Relaxed surfaces of Hf2TiN (P63/mmc)

Miller indices refer to the conventional cell with roughly a = 3.2 Å, c = 15.0 Å. A slab's termination, or an adsorbate's site, needn't be the most stable one. Unless it was free, the lattice is the bulk crystal's, which may come from another functional.

A (10-10) slab (16 Hf, 8 N and 8 Ti atoms), relaxed in r2SCAN:
32
Lattice="3.1563 0 0 0 14.9962 0 0 0 26.845" pbc="T T F"
Ti 1.578 11.247 7.88
Hf 0 8.763 8.451
Hf 0 13.731 8.451
N 1.578 0.043 9.257
N 1.578 7.455 9.257
Hf 0 1.224 10.244
Hf 0 6.274 10.244
Ti 0 11.247 10.17
Hf 1.578 8.861 11.129
Hf 1.578 13.634 11.129
Ti 1.578 3.749 11.412
N 0 0.009 12.023
N 0 7.489 12.023
Ti 1.578 11.247 12.903
Hf 1.578 1.319 12.98
Hf 1.578 6.179 12.98
Ti 0 3.749 13.941
Hf 0 8.817 13.865
Hf 0 13.677 13.865
N 1.578 7.507 14.822
N 1.578 14.987 14.822
Ti 0 11.247 15.433
Hf 0 1.363 15.716
Hf 0 6.135 15.716
Hf 1.578 8.723 16.601
Hf 1.578 13.772 16.601
Ti 1.578 3.749 16.675
N 0 7.541 17.589
N 0 14.954 17.589
Hf 1.578 1.266 18.395
Hf 1.578 6.232 18.395
Ti 0 3.749 18.966

A (10-10) slab with Cl added as an adsorbate (1 Cl, 32 Hf, 16 N and 16 Ti atoms, net moment 3.9 μB), relaxed in r2SCAN with the first 32 atoms held:
65
Lattice="6.3127 0 0 0 14.9962 0 0 0 26.845" pbc="T T F"
Ti 1.578 11.247 6.63
Ti 4.735 11.247 6.63
Hf 0 8.763 7.201
Hf 3.156 8.763 7.201
Hf 0 13.731 7.201
Hf 3.156 13.731 7.201
N 1.578 0.043 8.007
N 4.735 0.043 8.007
N 1.578 7.455 8.007
N 4.735 7.455 8.007
Ti 0 11.247 8.92
Ti 3.156 11.247 8.92
Hf 0 1.224 8.994
Hf 3.156 1.224 8.994
Hf 0 6.274 8.994
Hf 3.156 6.274 8.994
Hf 1.578 8.861 9.879
Hf 4.735 8.861 9.879
Hf 1.578 13.634 9.879
Hf 4.735 13.634 9.879
Ti 1.578 3.749 10.162
Ti 4.735 3.749 10.162
N 0 0.009 10.773
N 3.156 0.009 10.773
N 0 7.489 10.773
N 3.156 7.489 10.773
Hf 1.578 1.319 11.73
Hf 4.735 1.319 11.73
Hf 1.578 6.179 11.73
Hf 4.735 6.179 11.73
Ti 1.578 11.247 11.653
Ti 4.735 11.247 11.653
Hf 0 8.82 12.611
Hf 3.156 8.815 12.614
Hf 0 13.675 12.608
Hf 3.156 13.679 12.611
Ti 0 3.748 12.716
Ti 3.156 3.75 12.677
N 1.582 7.507 13.571
N 4.731 7.507 13.571
N 1.581 14.987 13.576
N 4.732 14.988 13.575
Ti -0.001 11.249 14.184
Ti 3.158 11.246 14.174
Hf 0.001 1.344 14.478
Hf 3.157 1.376 14.475
Hf 3.157 6.123 14.488
Hf 0 6.154 14.463
Hf 1.582 8.737 15.343
Hf 4.732 8.737 15.342
Hf 1.579 13.753 15.338
Hf 4.735 13.753 15.338
Ti 1.524 3.745 15.421
Ti 4.789 3.745 15.423
N 0 7.555 16.328
N 0 14.932 16.33
N 3.157 14.944 16.339
N 3.157 7.559 16.352
Hf 1.56 6.269 17.149
Hf 4.754 6.268 17.148
Hf 1.594 1.196 17.168
Hf 4.72 1.197 17.167
Ti 3.155 3.77 17.476
Ti 0.002 3.78 17.715
Cl 6.312 1.601 19.2

A (10-10) slab with OH added as an adsorbate (1 H, 32 Hf, 16 N, 1 O and 16 Ti atoms, net moment 2.1 μB), relaxed in r2SCAN with the first 32 atoms held:
66
Lattice="6.3127 0 0 0 14.9962 0 0 0 26.845" pbc="T T F"
Ti 1.578 11.247 6.63
Ti 4.735 11.247 6.63
Hf 0 8.763 7.201
Hf 3.156 8.763 7.201
Hf 0 13.731 7.201
Hf 3.156 13.731 7.201
N 1.578 0.043 8.007
N 4.735 0.043 8.007
N 1.578 7.455 8.007
N 4.735 7.455 8.007
Ti 0 11.247 8.92
Ti 3.156 11.247 8.92
Hf 0 1.224 8.994
Hf 3.156 1.224 8.994
Hf 0 6.274 8.994
Hf 3.156 6.274 8.994
Hf 1.578 8.861 9.879
Hf 4.735 8.861 9.879
Hf 1.578 13.634 9.879
Hf 4.735 13.634 9.879
Ti 1.578 3.749 10.162
Ti 4.735 3.749 10.162
N 0 0.009 10.773
N 3.156 0.009 10.773
N 0 7.489 10.773
N 3.156 7.489 10.773
Hf 1.578 1.319 11.73
Hf 4.735 1.319 11.73
Hf 1.578 6.179 11.73
Hf 4.735 6.179 11.73
Ti 1.578 11.247 11.653
Ti 4.735 11.247 11.653
Hf 0 8.819 12.616
Hf 3.156 8.816 12.617
Hf 0 13.678 12.611
Hf 3.156 13.678 12.611
Ti 3.159 3.752 12.69
Ti 6.31 3.751 12.699
N 1.579 7.507 13.573
N 4.734 7.507 13.572
N 1.577 14.986 13.574
N 4.736 14.986 13.574
Ti 3.156 11.245 14.18
Ti 0.001 11.251 14.183
Hf 0 1.354 14.477
Hf 3.157 1.357 14.467
Hf 0 6.146 14.475
Hf 3.157 6.14 14.481
Hf 1.579 8.73 15.349
Hf 4.734 8.73 15.349
Hf 1.581 13.754 15.34
Hf 4.732 13.754 15.34
Ti 1.563 3.742 15.401
Ti 4.75 3.741 15.403
N 0 7.559 16.338
N 3.156 7.559 16.337
N 0 14.936 16.323
N 3.157 14.946 16.345
Hf 1.582 1.214 17.16
Hf 4.731 1.213 17.161
Hf 1.575 6.258 17.165
Hf 4.738 6.258 17.166
Ti 3.157 3.778 17.535
Ti 0.001 3.754 17.636
O 0 1.778 18.608
H 6.312 1.735 19.568
